Relaxed crystal structures

La2Al3Sn (Pmm2), relaxed in r2SCAN:
{"group": "Pmm2", "cell": {"a": 4.492, "b": 4.499, "c": 7.803}, "sites": [["La", "1a", 0, 0, 0], ["La", "1b", 0, 0.5, 0.4942], ["Al", "1c", 0.5, 0, 0.3263], ["Al", "1c", 0.5, 0, 0.6517], ["Al", "1d", 0.5, 0.5, 0.1744], ["Sn", "1d", 0.5, 0.5, 0.8332]]}

La2Al3Sn (P6/mmm), relaxed in r2SCAN:
{"group": "P6/mmm", "cell": {"a": 9.009, "c": 4.489}, "sites": [["La", "1a", 0, 0, 0], ["La", "3f", 0.5, 0, 0], ["Sn", "2d", "1/3", "2/3", 0.5], ["Al", "6m", 0.1629, 0.3258, 0.5]]}

Ti3Tc2Sn (P4/mmm), relaxed in r2SCAN:
{"group": "P4/mmm", "cell": {"a": 3.222, "c": 9.305}, "sites": [["Ti", "1a", 0, 0, 0], ["Ti", "2g", 0, 0, 0.3095], ["Tc", "2h", 0.5, 0.5, 0.1663], ["Sn", "1d", 0.5, 0.5, 0.5]]}

Ca2Al3Sn (Cm), relaxed in r2SCAN:
{"group": "Cm", "cell": {"a": 11.298, "b": 4.601, "c": 7.449, "beta": 132.54}, "sites": [["Ca", "2a", 0.545, 0, 0.295], ["Ca", "2a", 0.4393, 0, 0.6913], ["Sn", "2a", 0.1523, 0, 0.1041], ["Al", "2a", 0.1549, 0, 0.7122], ["Al", "2a", 0.8432, 0, 0.276], ["Al", "2a", 0.82, 0, 0.8831]]}

Ba2Tl3Sn (Cm), relaxed in r2SCAN:
{"group": "Cm", "cell": {"a": 12.83, "b": 5.078, "c": 8.288, "beta": 129.82}, "sites": [["Ba", "2a", 0, 0, 0], ["Ba", "2a", 0.1104, 0, 0.6046], ["Tl", "2a", 0.3853, 0, 0.2159], ["Tl", "2a", 0.7131, 0, 0.9906], ["Tl", "2a", 0.7208, 0, 0.3793], ["Sn", "2a", 0.3972, 0, 0.6053]]}

BaTl2 (P63/mmc), no spin, relaxed in r2SCAN:
{"group": "P6_3/mmc", "cell": {"a": 5.296, "c": 8.55}, "sites": [["Ba", "2b", 0, 0, 0.25], ["Tl", "4f", "1/3", "2/3", 0.0458]]}

Sr2Ga3Sn (P6/mmm), relaxed in r2SCAN:
{"group": "P6/mmm", "cell": {"a": 8.841, "c": 4.818}, "sites": [["Sr", "1a", 0, 0, 0], ["Sr", "3f", 0.5, 0, 0], ["Ga", "6m", 0.1599, 0.3198, 0.5], ["Sn", "2d", "1/3", "2/3", 0.5]]}
